Relaxed structures from a DFT study of a Si dangling bond (backed by one Ge, one O and one Si) near the interface of HfO2/SiO2 on Si0.5Ge0.5(001) strained to Si

They can include metastable forms and reference structures, such as a clean host or a free molecule. Learned potentials proposed many of the starting structures, and made any amorphous part.

A reaction's end (Ge40H5Hf33O131Si82, net moment 1 μB), relaxed in r2SCAN:
291
Lattice="10.8885 0 0 0 10.8885 0 1.0953 -0.3708 38.3968" pbc="T T T"
O 2.828 2.743 0.002
O 8.292 8.12 0.048
Si 9.445 9.264 0.139
Si 4.018 3.853 0.162
Si 1.952 7.045 0.24
Si 4.016 9.43 0.229
Si 1.577 1.733 0.267
Si 7.195 6.96 0.343
Si 7.468 1.8 0.426
Si 9.099 3.61 0.436
Si 0.184 8.098 1.437
Si 2.812 0.085 1.494
Si 5.627 2.741 1.541
Ge 5.582 8.216 1.53
Si 8.458 0.036 1.569
Si 3.008 5.481 1.577
Ge 0.054 2.789 1.675
Si 8.288 5.404 1.679
Si 4.232 1.374 2.91
Si 9.74 6.784 2.937
Ge 1.519 9.51 2.884
Ge 6.995 9.595 2.942
Ge 1.531 4.19 2.979
Ge 4.297 6.834 3.03
Ge 9.73 1.312 3.108
Ge 6.907 4.083 3.064
Si 5.561 0.018 4.343
Si 2.894 2.738 4.305
Si 8.363 8.164 4.295
Si 8.335 2.728 4.418
Si 0.147 5.485 4.408
Si 2.9 8.218 4.355
Ge 5.612 5.478 4.497
Ge 0.234 10.832 4.452
Ge 1.591 1.405 5.804
Ge 6.955 1.352 5.761
Ge 4.167 4.085 5.801
Si 9.697 4.092 5.79
Ge 1.547 6.843 5.759
Ge 7.045 6.87 5.825
Si 4.249 9.548 5.775
Ge 9.652 9.497 5.792
Si 2.93 0.017 7.193
Si 8.329 0.019 7.173
Ge 5.596 2.734 7.187
Si 11.033 2.728 7.184
Si 8.372 5.445 7.199
Si 2.875 5.497 7.192
Si 5.593 8.194 7.188
Ge 11.052 8.161 7.216
Ge 4.243 1.383 8.633
Si 9.673 1.363 8.566
Ge 1.527 4.112 8.57
Ge 6.975 4.113 8.608
Si 4.248 6.814 8.576
Ge 9.677 6.801 8.647
Ge 6.998 9.538 8.584
Ge 1.546 9.562 8.606
Ge 5.654 0.026 10.031
Si 10.98 -0.011 9.967
Si 8.328 2.702 9.974
Si 2.917 2.813 9.991
Si 5.565 5.457 9.992
Si 2.925 8.171 9.973
Si 8.335 8.192 10.029
Ge 11.059 5.438 10.062
Ge 1.52 1.383 11.24
Si 4.259 4.129 11.448
Ge 9.609 4.069 11.42
Ge 6.949 6.802 11.388
Ge 1.573 6.854 11.429
Ge 4.28 9.515 11.404
Si 9.666 9.535 11.437
Ge 7.015 1.393 11.491
Si 2.896 0.083 12.631
Ge 11.044 2.667 12.73
Si 2.945 5.522 12.845
Si 8.277 5.462 12.824
Si 11.034 8.184 12.803
Si 8.318 -0.056 12.896
Si 5.588 2.752 12.853
Ge 5.659 8.18 12.904
Ge 1.587 9.615 14.035
Si 4.218 1.318 14.125
Ge 1.527 4.108 14.083
Ge 9.722 1.281 14.23
Si 9.673 6.817 14.163
Ge 6.922 4.108 14.306
Ge 4.195 6.904 14.378
Ge 7.022 9.53 14.473
Si 2.634 2.502 15.374
Si 10.825 5.215 15.405
Si 0.514 0.203 15.508
Si 8.634 2.925 15.477
Si 3.265 8.838 15.512
Si 5.051 10.472 15.497
Si 5.835 5.778 15.645
Si 8.252 7.833 15.76
O 1.547 1.401 15.911
O 9.721 4.077 15.92
O 7.048 6.777 16.079
O 3.154 3.224 16.733
O 8.146 2.142 16.826
H 5.278 0.072 16.888
O 11.171 10.304 16.935
H 3.349 5.945 17.05
O 2.513 8.781 17.011
O 5.12 5.44 17.085
O 2.382 5.933 17.07
O 8.958 8.041 17.241
H 2.13 6.779 17.455
Si 1.279 9.421 17.877
O 6.486 3.545 18.179
Si 7.859 2.697 18.319
Si 2.618 3.348 18.259
O 10.125 5.873 18.269
O 1.057 3.838 18.376
Si 5.33 4.625 18.469
Si 9.844 7.458 18.48
O 11.282 8.212 18.494
O 9.223 3.458 18.791
O 2.732 1.872 18.905
Si 10.533 4.438 18.941
O 3.847 4.179 18.966
O 1.931 10.264 19.085
O 7.437 1.511 19.308
O 5.974 5.543 19.634
Si 2.094 0.779 19.885
O 9.074 7.698 19.92
O 0.606 1.332 20.254
O 6.699 10.067 20.312
O 10.747 4.706 20.513
Si 7.559 0.546 20.584
O 9.163 0.278 20.737
Si 6.418 5.175 21.149
O 2.963 0.584 21.227
Si 10.41 1.048 21.391
O 7.865 4.526 21.419
Si 9.25 7.977 21.517
Hf 6.034 8.8 21.648
O 5.317 4.141 21.779
O 6.411 6.655 21.834
O 10.417 8.947 21.87
O 7.119 1.198 21.987
O 3.293 5.755 21.989
Hf 9.763 4.468 22.143
O 10.047 2.422 22.247
O 4.176 8.233 22.195
O 7.909 8.558 22.346
O 9.37 6.577 22.389
O 2.878 3.143 22.512
Si 3.921 4.363 22.53
O 1.581 7.687 22.475
O 11.041 0.274 22.67
Si 3.048 7.184 22.692
O 5.425 10.277 22.909
Hf 3.178 1.035 23.137
Hf 0.717 9.229 23.438
O 11.329 4.818 23.466
Hf 7.625 6.636 23.644
O 2.606 9.95 23.618
Hf 6.608 0.85 23.874
O 4.938 1.965 23.919
O 1.608 1.809 24.062
O 6.504 5.016 24.142
O 3.87 4.606 24.184
Hf 10.456 1.536 24.295
O 8.432 1.981 24.343
O 8.894 4.866 24.27
O 5.918 7.624 24.348
O 3.383 7.211 24.368
Hf 1.873 3.825 24.501
Hf 4.467 9.194 24.451
O 11.492 7.826 24.978
Hf 10.461 6.031 25.058
O 8.761 7.453 25.105
O 10.66 10.594 25.061
O 6.244 10.148 25.225
Hf 7.534 3.611 25.335
Hf 5.075 5.933 25.305
O 3.741 0.342 25.377
O 11.025 3.08 25.585
O 1.411 5.481 25.791
O 6.609 1.672 25.884
Hf 4.575 2.205 26.056
O 2.744 3.007 26.225
O 5.62 4.018 26.25
Hf 2.186 7.318 26.331
O 3.745 8.774 26.353
O 6.728 6.277 26.645
O 3.791 6.028 26.828
O 8.626 9.768 26.848
O 9.818 5.996 26.931
Hf 6.842 -0.246 27.09
Hf 8.327 7.587 27.104
Hf 10.546 10.416 27.114
O 1.479 0.774 27.169
O 8.026 3.759 27.228
O 1.308 9.117 27.19
Hf 3.044 10.474 27.226
O 9.948 1.451 27.353
Hf 0.964 2.713 27.482
O 4.718 0.882 27.677
O 6.52 8.811 27.883
Hf 6.536 4.914 28.211
O 10.001 7.946 28.341
O 1.972 6.902 28.392
O 7.294 1.13 28.522
O 10.416 3.913 28.525
O 2.267 3.789 28.64
Hf 8.903 2.494 28.7
O 4.933 3.658 28.763
Hf 3.404 5.47 28.812
O 8.049 6.173 28.867
Hf 9.981 5.854 29.073
O 5.251 6.381 29.17
O 2.795 9.721 29.188
O 10.646 10.333 29.198
Hf 0.86 8.511 29.302
Hf 5.625 1.879 29.53
O 0.95 1.866 29.666
O 7.324 3.47 29.725
Hf 5.79 8.321 29.712
O 5.436 10.481 29.983
O 3.754 1.506 30.218
O 11.093 6.936 30.436
Hf 2.381 2.968 30.521
O 9.305 1.883 30.594
O 2.935 5.111 30.7
O 7.405 8.195 30.691
Hf 3.633 10.361 30.84
Hf 10.924 0.489 30.907
O 9.558 4.669 31.055
O 4.424 8.465 31.207
O 0.942 9.36 31.21
O 5.87 2.511 31.561
Hf 7.952 3.245 31.716
O 1.97 0.857 31.921
O 1.076 3.691 31.967
Si 10.597 4.504 32.273
Si 7.731 8.4 32.26
O 3.519 3.379 32.393
O 7.096 4.928 32.396
O 9.192 7.839 32.526
Hf 11.184 7.869 32.467
O 9.901 0.091 32.596
O 2.413 7.213 32.58
O 7.482 9.949 32.626
Si 4.851 2.603 32.838
Hf 2.533 5.184 32.778
O 7.824 1.702 32.942
O 11.254 5.812 32.942
O 3.236 9.838 33.016
O 6.519 7.589 33.077
Si 8.426 0.243 33.238
O 4.283 1.117 33.205
Si 2.77 0.475 33.309
O 4.742 5.942 33.258
Hf 4.075 7.95 33.279
O 9.777 3.579 33.367
Si 6.392 5.935 33.411
O 5.453 3.323 34.172
O 11.209 8.72 34.258
O 1.941 0.774 34.625
O 2.456 5.195 34.739
O 7.198 5.836 34.827
O 8.275 0.063 34.861
Si 9.995 3.429 35.032
O 3.434 7.61 35.135
O 11.518 2.874 35.378
O 3.496 2.538 35.646
O 8.794 2.509 35.564
O 9.659 4.913 35.564
O 9.271 7.463 35.566
Si 5.122 2.797 35.699
Si 10.77 8.135 35.69
O 6.203 1.564 35.827
Si 1.967 1.95 35.753
Si 8.506 6.05 35.781
Si 2.457 6.447 35.76
Si 7.816 1.24 35.868
O 11.838 6.974 36.046
O 10.826 9.209 36.94
O 5.453 3.79 36.953
O 1.874 1.248 37.211
O 2.878 5.876 37.225
O 7.901 5.951 37.285
O 8.147 0.78 37.37
H 5.717 9.609 37.383
H 10.669 3.655 37.498
O 3.99 7.941 38.206

A reaction's end (Ge40H5Hf33O131Si82, net moment 1 μB), relaxed in r2SCAN:
291
Lattice="10.8885 0 0 0 10.8885 0 1.0953 -0.3708 38.3968" pbc="T T T"
O 8.244 8.164 0.026
Si 3.987 3.883 0.147
Si 9.412 9.293 0.117
Si 1.914 7.07 0.23
Si 3.964 9.461 0.189
Si 1.547 1.762 0.257
Si 7.161 6.991 0.319
Si 7.438 1.832 0.412
Si 9.061 3.645 0.409
Si 0.141 8.126 1.415
Si 2.775 0.115 1.471
Si 8.428 0.07 1.547
Si 5.592 2.771 1.52
Ge 5.533 8.248 1.482
Ge 10.901 2.822 1.645
Si 2.978 5.515 1.56
Si 8.251 5.438 1.654
Si 4.188 1.411 2.88
Ge 1.484 4.23 2.941
Si 9.692 6.823 2.909
Ge 1.471 9.547 2.856
Ge 6.939 9.635 2.89
Ge 6.864 4.124 3.036
Ge 4.257 6.879 3.003
Ge 9.689 1.354 3.085
Si 8.3 8.209 4.242
Si 5.514 0.053 4.302
Si 2.841 2.777 4.262
Si 2.851 8.258 4.323
Ge 0.189 -0.017 4.424
Si 8.289 2.77 4.388
Si 10.989 5.522 4.37
Ge 5.568 5.521 4.467
Ge 6.898 1.392 5.715
Ge 1.49 6.883 5.718
Ge 9.577 9.544 5.737
Si 4.196 9.594 5.736
Ge 1.54 1.455 5.768
Ge 4.107 4.127 5.752
Si 9.648 4.142 5.753
Ge 6.991 6.93 5.784
Si 2.875 0.064 7.148
Si 8.269 0.069 7.13
Ge 5.53 2.77 7.131
Si 10.983 2.781 7.147
Si 2.817 5.536 7.147
Si 8.319 5.506 7.145
Ge 10.965 8.196 7.147
Si 5.534 8.246 7.152
Si 9.607 1.425 8.515
Ge 1.476 4.16 8.54
Ge 6.906 4.172 8.517
Si 4.179 6.86 8.524
Ge 1.447 9.61 8.51
Ge 6.934 9.597 8.546
Ge 4.184 1.429 8.593
Ge 9.616 6.848 8.613
Si 10.917 0.041 9.891
Si 8.258 2.793 9.893
Si 5.503 5.488 9.918
Si 2.798 8.211 9.868
Ge 5.593 0.086 10.003
Si 2.866 2.858 9.962
Ge 11.002 5.486 10.028
Si 8.27 8.251 9.986
Ge 1.447 1.42 11.182
Ge 6.874 6.833 11.305
Ge 4.124 9.565 11.269
Ge 6.945 1.521 11.42
Ge 9.537 4.126 11.379
Si 4.216 4.184 11.41
Ge 1.497 6.917 11.398
Si 9.606 9.616 11.371
Si 2.82 0.129 12.584
Ge 10.945 2.664 12.669
Ge 5.431 8.149 12.711
Si 8.257 0.073 12.782
Si 8.215 5.542 12.779
Si 2.875 5.553 12.791
Si 10.958 8.273 12.763
Si 5.549 2.847 12.865
Ge 1.454 4.101 13.979
Ge 1.533 9.664 14.013
Ge 6.72 9.655 14.019
Si 4.141 1.374 14.074
Si 9.567 6.935 14.119
Ge 9.654 1.317 14.244
Ge 6.924 4.219 14.322
Ge 4.113 6.905 14.357
Si 10.812 5.328 15.248
Si 2.558 2.537 15.337
Si 4.965 10.488 15.392
Si 0.469 0.222 15.524
Si 8.672 3.051 15.487
Si 3.191 8.837 15.483
Si 5.855 5.941 15.631
O 1.474 1.454 15.926
O 9.765 4.22 15.917
O 6.908 7.153 15.938
H 8.289 9.361 15.941
Si 8.373 7.884 15.959
O 0.774 6.224 16.328
O 3.151 3.268 16.672
H 5.389 0.038 16.753
O 8.237 2.243 16.839
O 11.166 10.28 16.936
H 1.284 5.766 17.004
O 2.486 8.746 16.987
O 5.288 5.495 17.093
O 8.955 7.59 17.447
Si 1.277 9.385 17.881
Si 2.775 3.291 18.247
O 6.684 3.633 18.299
Si 8.004 2.7 18.373
O 1.264 3.909 18.411
Si 5.474 4.685 18.468
O 10.328 5.781 18.622
O 11.271 8.248 18.598
Si 9.942 7.334 18.677
O 2.849 1.817 18.873
O 9.43 3.334 18.862
O 4.002 4.139 18.903
Si 10.723 4.31 19.117
O 1.964 10.257 19.058
O 7.545 1.474 19.3
O 6.007 5.612 19.682
Si 2.176 0.749 19.873
O 9.121 7.644 20.068
O 0.711 1.359 20.27
O 6.825 10.025 20.331
Si 7.67 0.515 20.59
O 9.279 0.259 20.75
O 10.958 4.438 20.695
O 3.055 0.547 21.207
Si 6.487 5.165 21.168
Si 10.524 1.027 21.411
O 7.943 4.506 21.39
Si 9.294 7.938 21.646
Hf 6.115 8.761 21.654
O 5.387 4.123 21.79
O 6.496 6.622 21.899
O 7.213 1.165 21.991
O 3.348 5.719 22.007
O 10.436 8.937 21.991
Hf 9.8 4.404 22.225
O 4.261 8.186 22.222
O 10.095 2.355 22.313
O 2.943 3.105 22.503
Si 3.982 4.325 22.537
O 9.437 6.528 22.494
O 1.653 7.674 22.476
O 7.949 8.523 22.452
O 11.203 0.257 22.668
Si 3.113 7.151 22.707
O 5.514 10.227 22.912
Hf 3.229 1.008 23.126
O 11.376 4.784 23.517
Hf 0.805 9.205 23.48
O 2.701 9.92 23.622
Hf 7.663 6.599 23.722
Hf 6.676 0.813 23.874
O 4.993 1.912 23.911
O 1.685 1.79 24.096
O 3.926 4.554 24.197
O 6.552 4.962 24.172
Hf 10.527 1.499 24.315
O 8.942 4.815 24.329
O 8.495 1.935 24.379
O 3.435 7.168 24.384
O 5.965 7.575 24.415
Hf 1.931 3.799 24.532
Hf 4.536 9.158 24.467
O 11.56 7.79 25
Hf 10.513 6.004 25.09
O 10.721 10.551 25.068
O 8.822 7.427 25.155
O 6.299 10.119 25.234
Hf 5.116 5.881 25.334
O 3.791 0.312 25.399
Hf 7.58 3.562 25.373
O 11.078 3.037 25.606
O 1.46 5.447 25.829
O 6.651 1.635 25.892
Hf 4.615 2.163 26.055
O 2.796 2.982 26.256
O 5.662 3.974 26.285
Hf 2.24 7.287 26.357
O 3.79 8.747 26.366
O 6.78 6.234 26.666
O 3.84 5.995 26.855
O 8.67 9.741 26.867
O 9.869 5.963 26.963
Hf 8.369 7.559 27.14
Hf 10.59 10.385 27.131
Hf 6.891 10.617 27.102
O 1.519 0.743 27.18
O 1.352 9.088 27.207
Hf 3.087 10.447 27.238
O 8.069 3.727 27.26
O 9.985 1.417 27.366
Hf 1.007 2.682 27.505
O 4.755 0.868 27.694
O 6.555 8.788 27.893
Hf 6.578 4.888 28.24
O 2.024 6.881 28.415
O 10.043 7.923 28.361
O 7.329 1.102 28.538
O 10.456 3.878 28.545
Hf 8.945 2.459 28.719
O 2.3 3.766 28.662
O 4.964 3.653 28.803
Hf 3.451 5.438 28.838
O 8.092 6.146 28.893
Hf 10.023 5.819 29.093
O 5.293 6.363 29.191
O 2.833 9.7 29.202
O 10.683 10.307 29.209
Hf 0.903 8.483 29.316
Hf 5.654 1.856 29.541
O 0.979 1.835 29.674
O 7.358 3.435 29.739
Hf 5.813 8.307 29.72
O 5.467 10.467 30
O 3.782 1.487 30.228
O 11.135 6.907 30.449
Hf 2.404 2.942 30.538
O 9.339 1.858 30.616
O 2.958 5.09 30.719
O 7.433 8.185 30.689
Hf 10.951 0.462 30.922
Hf 3.662 10.346 30.854
O 9.581 4.652 31.055
O 4.447 8.449 31.217
O 0.968 9.337 31.222
O 5.891 2.491 31.57
Hf 7.975 3.222 31.728
O 1.994 0.839 31.926
O 1.091 3.668 31.977
Si 10.614 4.486 32.276
Si 7.752 8.375 32.261
O 3.531 3.354 32.405
O 7.106 4.908 32.385
O 9.209 7.806 32.526
Hf 11.203 7.846 32.471
O 9.92 0.065 32.608
O 2.427 7.194 32.587
O 7.503 9.921 32.638
Si 4.869 2.584 32.841
Hf 2.549 5.165 32.788
O 7.838 1.676 32.946
O 11.27 5.79 32.953
O 3.255 9.82 33.027
O 6.531 7.565 33.066
Si 8.444 0.219 33.246
O 4.304 1.098 33.216
Si 2.789 0.457 33.318
O 4.751 5.921 33.258
Hf 4.091 7.932 33.283
O 9.776 3.566 33.361
Si 6.4 5.913 33.4
O 5.465 3.319 34.17
O 11.218 8.72 34.25
O 1.945 0.763 34.622
O 2.461 5.184 34.748
O 7.204 5.818 34.814
O 8.279 0.051 34.87
Si 9.99 3.423 35.027
O 3.443 7.597 35.138
O 11.515 2.869 35.364
O 9.273 7.46 35.549
O 3.493 2.534 35.633
O 8.786 2.507 35.557
O 9.662 4.91 35.553
Si 1.963 1.948 35.74
Si 5.119 2.797 35.693
Si 10.768 8.138 35.678
O 6.195 1.562 35.823
Si 8.508 6.048 35.766
Si 2.455 6.443 35.759
Si 7.808 1.237 35.861
O 11.837 6.98 36.04
O 5.44 3.8 36.939
O 10.812 9.222 36.919
O 1.856 1.254 37.198
O 2.861 5.875 37.228
O 7.892 5.96 37.265
H 5.654 9.641 37.338
O 8.129 0.785 37.367
H 10.634 3.687 37.472
O 3.926 7.979 38.179
O 3.883 2.413 38.388

A reaction's end (Ge40H5Hf33O131Si82, net moment 1 μB), relaxed in r2SCAN:
291
Lattice="10.8885 0 0 0 10.8885 0 1.0953 -0.3708 38.3968" pbc="T T T"
O 2.828 2.743 0.002
O 8.292 8.12 0.048
Si 9.445 9.264 0.139
Si 4.018 3.853 0.162
Si 1.953 7.045 0.241
Si 4.016 9.43 0.229
Si 1.577 1.733 0.267
Si 7.195 6.96 0.343
Si 7.468 1.801 0.426
Si 9.1 3.61 0.436
Si 0.184 8.098 1.438
Si 2.812 0.085 1.494
Si 5.628 2.741 1.541
Ge 5.583 8.217 1.53
Si 8.459 0.036 1.569
Si 3.008 5.481 1.577
Ge 0.054 2.788 1.675
Si 8.288 5.404 1.679
Si 4.232 1.374 2.91
Si 9.74 6.784 2.937
Ge 1.519 9.51 2.884
Ge 6.995 9.595 2.942
Ge 1.531 4.19 2.979
Ge 4.297 6.834 3.03
Ge 9.73 1.312 3.108
Ge 6.907 4.083 3.064
Si 5.562 0.019 4.343
Si 2.895 2.738 4.306
Si 8.363 8.164 4.296
Si 8.335 2.728 4.418
Si 0.147 5.485 4.408
Si 2.901 8.218 4.355
Ge 5.613 5.478 4.497
Ge 0.235 10.832 4.452
Ge 1.592 1.405 5.805
Ge 6.956 1.352 5.761
Ge 4.167 4.085 5.801
Si 9.697 4.092 5.79
Ge 1.547 6.843 5.758
Ge 7.045 6.87 5.825
Si 4.249 9.548 5.775
Ge 9.652 9.498 5.792
Si 2.93 0.017 7.194
Si 8.33 0.019 7.173
Ge 5.596 2.734 7.187
Si 11.034 2.728 7.184
Si 8.372 5.445 7.199
Si 2.875 5.497 7.192
Si 5.593 8.194 7.188
Ge 11.053 8.161 7.216
Ge 4.243 1.383 8.633
Si 9.673 1.363 8.566
Ge 1.527 4.112 8.57
Ge 6.975 4.113 8.608
Si 4.248 6.815 8.576
Ge 9.678 6.801 8.647
Ge 6.998 9.538 8.584
Ge 1.546 9.562 8.607
Ge 5.654 0.026 10.031
Si 10.98 -0.01 9.967
Si 8.329 2.702 9.974
Si 2.918 2.813 9.991
Si 5.565 5.457 9.992
Si 2.925 8.171 9.973
Si 8.335 8.192 10.029
Ge 11.06 5.438 10.061
Ge 1.52 1.383 11.24
Si 4.259 4.13 11.448
Ge 9.61 4.069 11.42
Ge 6.95 6.802 11.388
Ge 1.573 6.854 11.429
Ge 4.28 9.515 11.404
Si 9.666 9.535 11.437
Ge 7.015 1.393 11.491
Si 2.897 0.084 12.631
Ge 11.045 2.667 12.73
Si 2.945 5.522 12.845
Si 8.279 5.463 12.823
Si 11.034 8.184 12.803
Si 8.318 -0.056 12.897
Si 5.589 2.752 12.853
Ge 5.66 8.18 12.903
Ge 1.588 9.616 14.035
Si 4.218 1.319 14.125
Ge 1.527 4.109 14.083
Ge 9.722 1.282 14.231
Si 9.673 6.818 14.164
Ge 6.923 4.109 14.304
Ge 4.196 6.904 14.378
Ge 7.021 9.53 14.474
Si 2.634 2.503 15.374
Si 10.825 5.217 15.405
Si 0.514 0.203 15.508
Si 8.634 2.926 15.477
Si 3.264 8.838 15.512
Si 5.051 10.472 15.498
Si 5.836 5.778 15.644
Si 8.252 7.833 15.761
O 1.546 1.402 15.911
O 9.721 4.078 15.92
O 7.048 6.777 16.08
O 3.152 3.224 16.734
O 8.145 2.145 16.826
H 5.279 0.072 16.889
O 11.172 10.304 16.934
H 3.35 5.913 17.025
O 2.509 8.775 17.009
O 5.121 5.435 17.082
O 2.383 5.933 17.056
O 8.956 8.042 17.242
H 2.167 6.799 17.416
Si 1.277 9.42 17.878
O 6.485 3.542 18.184
Si 7.86 2.697 18.32
Si 2.617 3.347 18.261
O 10.123 5.874 18.27
O 1.057 3.839 18.377
Si 5.33 4.625 18.47
Si 9.842 7.459 18.482
O 11.277 8.216 18.498
O 9.224 3.458 18.791
O 2.733 1.872 18.907
Si 10.533 4.44 18.942
O 3.845 4.18 18.966
O 1.934 10.264 19.083
O 7.44 1.509 19.307
O 5.973 5.545 19.633
Si 2.094 0.778 19.885
O 9.071 7.698 19.921
O 0.605 1.328 20.253
O 6.699 10.066 20.312
O 10.746 4.707 20.514
Si 7.559 0.545 20.584
O 9.163 0.275 20.739
Si 6.417 5.175 21.149
O 2.962 0.582 21.228
Si 10.41 1.046 21.391
O 7.864 4.526 21.418
Si 9.248 7.977 21.518
Hf 6.033 8.8 21.648
O 5.316 4.141 21.779
O 6.41 6.655 21.835
O 10.416 8.947 21.871
O 7.119 1.198 21.986
O 3.292 5.754 21.989
Hf 9.762 4.468 22.144
O 10.047 2.421 22.246
O 4.175 8.232 22.195
O 7.907 8.558 22.348
O 9.369 6.577 22.39
O 2.878 3.142 22.511
Si 3.92 4.362 22.53
O 1.58 7.687 22.476
O 11.042 0.273 22.671
Si 3.047 7.183 22.692
O 5.424 10.277 22.909
Hf 3.178 1.034 23.138
Hf 0.717 9.228 23.438
O 11.328 4.817 23.466
Hf 7.624 6.636 23.645
O 2.606 9.949 23.619
Hf 6.607 0.85 23.874
O 4.937 1.965 23.919
O 1.607 1.809 24.062
O 6.504 5.016 24.142
O 3.869 4.605 24.184
Hf 10.455 1.535 24.295
O 8.431 1.98 24.343
O 8.893 4.866 24.271
O 5.918 7.624 24.349
O 3.382 7.211 24.368
Hf 1.873 3.825 24.501
Hf 4.466 9.193 24.452
O 11.491 7.826 24.979
Hf 10.461 6.03 25.058
O 8.761 7.453 25.106
O 10.659 10.594 25.062
O 6.244 10.148 25.225
Hf 7.534 3.611 25.335
Hf 5.075 5.932 25.305
O 3.741 0.342 25.377
O 11.024 3.079 25.585
O 1.411 5.481 25.792
O 6.609 1.672 25.883
Hf 4.574 2.204 26.056
O 2.744 3.007 26.225
O 5.619 4.018 26.25
Hf 2.185 7.318 26.332
O 3.745 8.774 26.353
O 6.728 6.276 26.645
O 3.791 6.028 26.829
O 8.626 9.768 26.848
O 9.818 5.996 26.931
Hf 6.841 -0.246 27.091
Hf 8.326 7.587 27.104
Hf 10.546 10.416 27.114
O 1.479 0.773 27.17
O 8.025 3.759 27.228
O 1.307 9.117 27.19
Hf 3.043 10.474 27.226
O 9.947 1.451 27.353
Hf 0.964 2.713 27.482
O 4.717 0.882 27.677
O 6.52 8.811 27.883
Hf 6.536 4.914 28.211
O 10 7.946 28.341
O 1.971 6.902 28.392
O 7.293 1.131 28.522
O 10.416 3.913 28.525
O 2.267 3.789 28.641
Hf 8.902 2.494 28.7
O 4.932 3.658 28.763
Hf 3.403 5.47 28.812
O 8.049 6.173 28.867
Hf 9.98 5.854 29.074
O 5.25 6.381 29.17
O 2.794 9.721 29.188
O 10.645 10.333 29.198
Hf 0.859 8.511 29.302
Hf 5.624 1.879 29.531
O 0.949 1.866 29.666
O 7.323 3.47 29.725
Hf 5.789 8.322 29.712
O 5.436 10.481 29.983
O 3.754 1.506 30.218
O 11.093 6.936 30.436
Hf 2.381 2.968 30.522
O 9.304 1.883 30.595
O 2.934 5.111 30.7
O 7.404 8.196 30.691
Hf 3.632 10.361 30.84
Hf 10.923 0.49 30.908
O 9.558 4.669 31.055
O 4.423 8.466 31.207
O 0.941 9.36 31.21
O 5.87 2.511 31.561
Hf 7.951 3.245 31.716
O 1.969 0.858 31.921
O 1.076 3.691 31.967
Si 10.596 4.504 32.273
Si 7.731 8.4 32.26
O 3.519 3.379 32.393
O 7.095 4.928 32.397
O 9.192 7.839 32.526
Hf 11.184 7.869 32.467
O 9.9 0.091 32.596
O 2.412 7.213 32.58
O 7.482 9.949 32.627
Si 4.851 2.603 32.838
Hf 2.533 5.185 32.778
O 7.823 1.703 32.942
O 11.253 5.813 32.942
O 3.235 9.838 33.016
O 6.519 7.589 33.077
Si 8.426 0.244 33.238
O 4.283 1.117 33.206
Si 2.77 0.476 33.309
O 4.742 5.942 33.258
Hf 4.075 7.951 33.279
O 9.777 3.58 33.367
Si 6.392 5.936 33.411
O 5.453 3.324 34.172
O 11.209 8.72 34.258
O 1.94 0.775 34.625
O 2.456 5.195 34.739
O 7.198 5.836 34.827
O 8.275 0.063 34.861
Si 9.994 3.43 35.032
O 3.434 7.61 35.136
O 11.518 2.875 35.379
O 3.495 2.539 35.646
O 8.793 2.51 35.564
O 9.659 4.913 35.564
O 9.271 7.464 35.567
Si 5.122 2.797 35.699
Si 10.769 8.135 35.69
O 6.203 1.565 35.827
Si 1.966 1.95 35.753
Si 8.505 6.051 35.781
Si 2.457 6.447 35.76
Si 7.816 1.241 35.868
O 11.838 6.975 36.047
O 10.826 9.21 36.94
O 5.453 3.79 36.953
O 1.873 1.249 37.211
O 2.878 5.877 37.225
O 7.9 5.951 37.285
O 8.147 0.78 37.371
H 5.718 9.609 37.383
H 10.669 3.654 37.498
O 3.99 7.941 38.206
